Relaxed point defects in SmOF (R-3m)

Each is one defect in a periodic cell, named by the atoms that it adds and removes. Nearby atoms may have rearranged, and its site needn't be the most stable one. Unless it was free, the lattice is the bulk crystal's, which may come from another functional.

Mo in place of one Sm atom (F22MoO22Sm21, charge +2, atomic moments summing to 0.9 μB), loosely relaxed in HSE06:
66
Lattice="7.7964 -6.7519 0 -7.7964 -2.2506 6.4669 -1.9491 -7.8772 -6.4669" pbc="T T T"
F -0.036 -9.01 -5.728
Sm 3.866 -13.489 -4.794
Sm -1.943 -10.149 -4.756
Sm 1.929 -10.14 -4.64
O -1.988 -7.866 -4.066
O 1.884 -7.839 -4.056
O 2.055 -14.559 -3.996
O 3.897 -11.376 -4.029
O -0.064 -11.208 -3.986
O 2.019 -10.135 -2.389
O 5.85 -10.042 -2.433
O -0.01 -13.542 -2.347
O -0.328 -6.962 -2.281
O -1.891 -9.703 -2.216
O -3.509 -6.929 -2.166
Mo -1.981 -7.893 -2.074
Sm 5.844 -7.826 -1.847
Sm -0.035 -4.469 -1.755
Sm -4.004 -11.288 -1.723
Sm 0.114 -11.271 -1.718
Sm 3.975 -11.178 -1.743
Sm -5.893 -7.964 -1.727
Sm 1.967 -7.919 -1.745
F 2.063 -12.423 -0.847
F -1.965 -12.226 -0.84
F 1.84 -5.676 -0.829
F -5.867 -12.364 -0.719
F -7.781 -9.023 -0.693
F 3.894 -9.014 -0.733
F -0.013 -2.279 -0.706
F -4.153 -9.181 -0.633
F 0.31 -9.182 -0.593
F -1.921 -5.279 -0.608
F -1.936 -7.872 0.075
F -1.946 -14.597 0.667
F 0.022 -11.428 0.741
F 5.854 -7.882 0.697
F -5.912 -7.829 0.742
F 3.818 -4.499 0.719
F -3.927 -11.37 0.814
F 2.071 -7.782 0.792
F -3.934 -4.452 0.798
F 0.095 -4.458 0.78
Sm -7.793 -8.992 1.735
Sm 0.017 -8.996 1.738
Sm -1.945 -12.383 1.782
Sm -3.933 -9.017 1.755
Sm 3.902 -8.987 1.807
Sm -5.841 -5.639 1.812
Sm -1.948 -5.587 1.771
Sm 1.943 -5.616 1.842
O -1.944 -10.059 2.277
O 1.912 -10.115 2.349
O -3.847 -6.789 2.316
O -0.051 -6.761 2.323
O -7.81 -6.849 2.452
O -1.865 -3.337 2.452
O -3.907 -9.02 4.091
O -0.012 -8.978 4.101
O -5.85 -5.626 4.077
O -1.989 -5.629 4.108
O -3.962 -2.281 4.064
Sm -3.922 -6.773 4.641
Sm -0.038 -6.74 4.644
Sm -5.888 -3.384 4.649
F -1.983 -7.858 5.782

Mo in place of one Sm atom (F22MoO22Sm21, charge +1, atomic moments summing to 1.9 μB), loosely relaxed in HSE06:
66
Lattice="7.7964 -6.7519 0 -7.7964 -2.2506 6.4669 -1.9491 -7.8772 -6.4669" pbc="T T T"
F -0.019 -9.013 -5.741
Sm 3.89 -13.508 -4.731
Sm -1.952 -10.133 -4.713
Sm 1.94 -10.13 -4.656
O 3.893 -11.34 -4.052
O -1.958 -7.868 -4.118
O 1.903 -7.842 -4.068
O 2.012 -14.583 -4.039
O -0.044 -11.218 -4.025
O 0.002 -13.517 -2.352
O 1.995 -10.135 -2.385
O 5.848 -10.08 -2.405
O -1.945 -9.803 -2.302
O -3.618 -6.919 -2.291
O -0.275 -6.926 -2.303
Mo -1.948 -7.88 -2.07
Sm -3.952 -11.249 -1.756
Sm 3.959 -11.24 -1.76
Sm -5.84 -7.926 -1.751
Sm 1.963 -7.917 -1.761
Sm 5.844 -7.844 -1.821
Sm -0.036 -4.484 -1.751
Sm 0.058 -11.236 -1.743
F 2.025 -12.398 -0.815
F -1.963 -12.268 -0.806
F 1.861 -5.671 -0.808
F -5.847 -12.356 -0.73
F -7.771 -9.011 -0.7
F 3.889 -9.027 -0.74
F -1.937 -5.407 -0.656
F -0.014 -2.27 -0.714
F -4.092 -9.136 -0.643
F 0.207 -9.121 -0.635
F -1.956 -7.865 0.454
F -1.943 -14.601 0.684
F 0.01 -11.375 0.743
F 5.847 -7.883 0.706
F -5.89 -7.829 0.741
F 3.838 -4.489 0.722
F -3.914 -11.337 0.802
F 2.033 -7.813 0.766
F -3.924 -4.473 0.779
F 0.062 -4.474 0.764
Sm -7.793 -9.001 1.744
Sm -0.011 -8.985 1.737
Sm -1.948 -12.385 1.789
Sm -3.894 -8.994 1.751
Sm 3.896 -8.996 1.793
Sm -5.852 -5.633 1.813
Sm -1.948 -5.63 1.76
Sm 1.951 -5.616 1.829
O -1.943 -10.096 2.323
O -0.02 -6.754 2.348
O 1.92 -10.115 2.353
O -7.805 -6.829 2.437
O -3.877 -6.767 2.352
O -1.898 -3.355 2.417
O -3.897 -9.01 4.095
O -0.011 -8.981 4.098
O -5.855 -5.621 4.092
O -1.968 -5.63 4.101
O -3.939 -2.265 4.069
Sm -3.909 -6.758 4.664
Sm -0.016 -6.735 4.66
Sm -5.877 -3.376 4.657
F -1.966 -7.865 5.779

Mo in place of one Sm atom (F22MoO22Sm21, atomic moments summing to 2.8 μB), relaxed in HSE06:
66
Lattice="7.7964 -6.7519 0 -7.7964 -2.2506 6.4669 -1.9491 -7.8772 -6.4669" pbc="T T T"
F -0.031 -8.99 -5.722
Sm 3.863 -13.501 -4.672
Sm -1.956 -10.079 -4.651
Sm 1.951 -10.126 -4.679
O 3.897 -11.303 -4.068
O -0.051 -11.224 -4.065
O 1.972 -7.872 -4.112
O -1.955 -7.783 -4.055
O -0.021 -13.497 -2.366
O 1.977 -10.146 -2.408
O 5.849 -10.119 -2.375
O -1.95 -9.843 -2.328
O -3.902 -6.857 -2.326
O -0.004 -6.886 -2.331
Mo -1.942 -7.741 -1.996
Sm 3.904 -11.281 -1.785
Sm -3.911 -11.194 -1.774
Sm 0 -11.195 -1.774
Sm -5.865 -7.901 -1.77
Sm 1.968 -7.911 -1.78
Sm 5.849 -7.868 -1.802
Sm 0.001 -4.521 -1.771
F -1.941 -5.669 -0.865
F -1.962 -12.286 -0.796
F -5.85 -12.35 -0.728
F 1.952 -12.354 -0.741
F -7.795 -9.018 -0.706
F 3.907 -9.031 -0.719
F 1.925 -5.626 -0.747
F 0.005 -2.262 -0.718
F -4.153 -9.152 -0.596
F 0.264 -9.165 -0.593
F -1.94 -7.894 0.508
F -1.944 -14.593 0.696
F 5.869 -7.856 0.738
F -3.854 -4.511 0.729
F -0.03 -4.501 0.722
F 3.865 -4.48 0.734
F -0.022 -11.356 0.766
F -3.88 -11.343 0.778
F -5.896 -7.82 0.754
F 2.006 -7.825 0.756
Sm -0.01 -8.999 1.747
Sm -1.947 -12.396 1.806
Sm -7.761 -9.004 1.793
Sm -3.879 -9.004 1.756
Sm 3.889 -8.995 1.783
Sm -5.853 -5.634 1.795
Sm -1.946 -5.628 1.784
Sm 1.935 -5.617 1.811
O 1.936 -10.129 2.343
O -1.943 -10.116 2.354
O -7.797 -6.801 2.425
O -3.876 -6.766 2.356
O -0.023 -6.76 2.353
O 3.893 -6.738 2.381
O -1.91 -3.354 2.403
O -3.884 -9.001 4.105
O -0.005 -8.994 4.101
O -5.845 -5.63 4.086
O -1.955 -5.619 4.086
O -3.932 -2.263 4.059
Sm -3.893 -6.753 4.666
Sm -0.009 -6.741 4.674
Sm -5.864 -3.377 4.657
F -1.961 -7.862 5.762

Mo in place of one Sm atom (F22MoO22Sm21, charge -1, atomic moments summing to 3.5 μB), loosely relaxed in HSE06:
66
Lattice="7.7964 -6.7519 0 -7.7964 -2.2506 6.4669 -1.9491 -7.8772 -6.4669" pbc="T T T"
F 0.013 -9.02 -5.763
Sm -1.947 -10.18 -4.715
Sm 1.96 -10.127 -4.667
Sm 3.893 -13.502 -4.631
O -1.929 -7.888 -4.17
O 0.024 -11.274 -4.101
O 3.913 -11.232 -4.106
O 1.975 -7.874 -4.122
O 0.018 -13.514 -2.365
O -1.971 -10.232 -2.394
O 1.962 -10.128 -2.359
O 5.854 -10.104 -2.388
O -4.038 -6.674 -2.42
O 0.079 -6.684 -2.392
Mo -1.326 -8.239 -2.234
Sm 0.032 -11.292 -1.796
Sm 3.93 -11.305 -1.78
Sm -3.913 -11.238 -1.788
Sm -5.784 -7.886 -1.791
Sm 1.997 -7.875 -1.808
Sm 5.842 -7.874 -1.789
Sm -0.034 -4.503 -1.781
F -5.85 -12.384 -0.718
F -1.93 -12.395 -0.721
F 1.919 -12.368 -0.685
F -7.79 -9.013 -0.709
F -0.015 -8.997 -0.651
F 3.908 -8.986 -0.718
F 1.978 -5.63 -0.712
F -0.006 -2.248 -0.713
F -4.059 -9.108 -0.646
F -1.938 -5.429 -0.63
F -1.944 -14.637 0.716
F -3.877 -11.296 0.722
F -0.014 -11.244 0.719
F 1.94 -7.885 0.702
F 5.859 -7.885 0.717
F -5.869 -7.838 0.735
F -3.952 -4.493 0.74
F 0.059 -4.498 0.733
F 3.917 -4.5 0.727
F -1.95 -7.864 0.87
Sm -7.754 -8.977 1.745
Sm -3.869 -8.983 1.737
Sm -1.955 -12.373 1.787
Sm -0.025 -8.984 1.794
Sm 3.89 -9.017 1.777
Sm -5.864 -5.614 1.798
Sm -1.955 -5.648 1.758
Sm 1.971 -5.641 1.792
O 3.889 -6.787 2.345
O -1.955 -3.386 2.342
O -1.952 -10.13 2.375
O 1.925 -10.123 2.373
O -7.804 -6.745 2.36
O -3.919 -6.734 2.38
O 0.02 -6.737 2.385
O -3.888 -8.996 4.087
O -0.007 -8.994 4.106
O -5.859 -5.618 4.109
O -1.949 -5.631 4.099
O -3.916 -2.28 4.067
Sm -3.897 -6.747 4.677
Sm 0 -6.741 4.684
Sm -5.851 -3.37 4.673
F -1.952 -7.876 5.737

Mo in place of one Sm atom (F22MoO22Sm21, charge -2, atomic moments summing to 2.8 μB), loosely relaxed in HSE06:
66
Lattice="7.7964 -6.7519 0 -7.7964 -2.2506 6.4669 -1.9491 -7.8772 -6.4669" pbc="T T T"
F 0.022 -9.023 -5.806
Sm -1.889 -10.142 -4.675
Sm 3.879 -13.491 -4.628
Sm 1.925 -10.104 -4.639
O -1.98 -7.86 -4.162
O 0.045 -11.339 -4.129
O 3.919 -11.224 -4.118
O 0.011 -13.518 -2.366
O -2 -10.247 -2.369
O 5.857 -10.096 -2.389
O -4.11 -6.642 -2.429
O 0.074 -6.648 -2.364
O 2.03 -10.163 -2.346
Mo -1.196 -8.313 -2.309
Sm 3.938 -11.306 -1.781
Sm -3.919 -11.236 -1.784
Sm 0.035 -11.231 -1.832
Sm -5.809 -7.875 -1.785
Sm 1.942 -7.909 -1.844
Sm 5.828 -7.872 -1.784
Sm -0.035 -4.495 -1.774
F -5.853 -12.388 -0.719
F -1.923 -12.4 -0.719
F 1.898 -12.36 -0.665
F -7.799 -9.02 -0.706
F 3.909 -8.98 -0.713
F 1.982 -5.632 -0.709
F -0.003 -2.239 -0.711
F -4.092 -9.106 -0.64
F -0.001 -9.011 -0.629
F -1.939 -5.403 -0.61
F -1.943 -14.637 0.711
F -3.866 -11.299 0.709
F -0.022 -11.24 0.727
F 1.933 -7.899 0.698
F 5.855 -7.885 0.711
F -5.879 -7.833 0.74
F -3.957 -4.492 0.742
F 0.06 -4.495 0.741
F 3.925 -4.503 0.711
F -1.939 -7.852 0.885
Sm -3.861 -8.974 1.734
Sm -1.955 -12.382 1.781
Sm -7.761 -9.044 1.789
Sm -0.029 -8.985 1.799
Sm 3.901 -9.019 1.771
Sm 1.969 -5.657 1.786
Sm -5.878 -5.625 1.792
Sm -1.949 -5.632 1.763
O -5.756 -10.105 2.314
O 3.88 -6.802 2.339
O -1.954 -3.38 2.346
O -1.949 -10.131 2.376
O 1.921 -10.126 2.369
O -7.808 -6.746 2.366
O -3.92 -6.722 2.378
O 0.016 -6.739 2.39
O -3.887 -8.992 4.086
O -0.009 -8.994 4.107
O -5.857 -5.618 4.11
O -1.949 -5.633 4.104
O -3.926 -2.28 4.064
Sm -3.901 -6.756 4.677
Sm 0.009 -6.732 4.692
Sm -5.852 -3.371 4.667
F -1.949 -7.876 5.734

Mo in place of one Sm atom (F22MoO22Sm21, charge -3, atomic moments summing to 1.9 μB), loosely relaxed in HSE06:
66
Lattice="7.7964 -6.7519 0 -7.7964 -2.2506 6.4669 -1.9491 -7.8772 -6.4669" pbc="T T T"
F 0.045 -8.996 -5.765
Sm 3.901 -13.544 -4.677
Sm 1.981 -10.127 -4.678
Sm -2.013 -10.051 -4.626
O -1.867 -7.777 -4.209
O 0.06 -11.224 -4.092
O 3.932 -11.237 -4.112
O 2.016 -7.903 -4.117
O 0.008 -13.487 -2.36
O 2.005 -10.128 -2.386
O 5.861 -10.098 -2.391
Mo -2.75 -8.397 -2.378
O -3.946 -6.643 -2.382
O 0.276 -6.602 -2.423
O -1.882 -10.29 -2.331
Sm 3.947 -11.251 -1.778
Sm -3.915 -11.189 -1.837
Sm 0.053 -11.235 -1.785
Sm -5.764 -7.925 -1.829
Sm 1.943 -7.872 -1.772
Sm 5.858 -7.875 -1.805
Sm -0.002 -4.529 -1.77
F -5.84 -12.392 -0.723
F -1.938 -12.4 -0.701
F 1.956 -12.375 -0.691
F -7.795 -8.989 -0.722
F 3.924 -9.002 -0.707
F 2.027 -5.578 -0.657
F -0.019 -2.217 -0.712
F 0.206 -9.088 -0.637
F -3.91 -9.02 -0.571
F -1.929 -5.409 -0.629
F 5.818 -7.863 0.628
F -1.936 -14.597 0.69
F -3.873 -11.263 0.703
F -0.005 -11.27 0.735
F -5.827 -7.853 0.732
F 1.986 -7.841 0.735
F -3.959 -4.493 0.737
F 0.051 -4.486 0.738
F 3.945 -4.47 0.712
F -1.931 -7.88 0.911
Sm 0.01 -8.972 1.744
Sm -1.945 -12.382 1.771
Sm -7.743 -8.978 1.838
Sm -3.863 -8.984 1.804
Sm 3.982 -8.946 1.849
Sm -1.938 -5.657 1.753
Sm -5.852 -5.595 1.8
Sm 1.95 -5.573 1.805
O 3.826 -6.698 2.325
O -1.987 -3.479 2.313
O -1.937 -10.138 2.366
O 1.933 -10.115 2.37
O -7.803 -6.703 2.354
O -3.92 -6.733 2.39
O 0.039 -6.736 2.375
O -3.867 -8.984 4.116
O -0.011 -8.981 4.093
O -5.846 -5.613 4.113
O -1.935 -5.648 4.094
O -4 -2.307 4.132
Sm -3.88 -6.728 4.683
Sm 0.026 -6.719 4.681
Sm -5.888 -3.372 4.69
F -1.934 -7.865 5.744
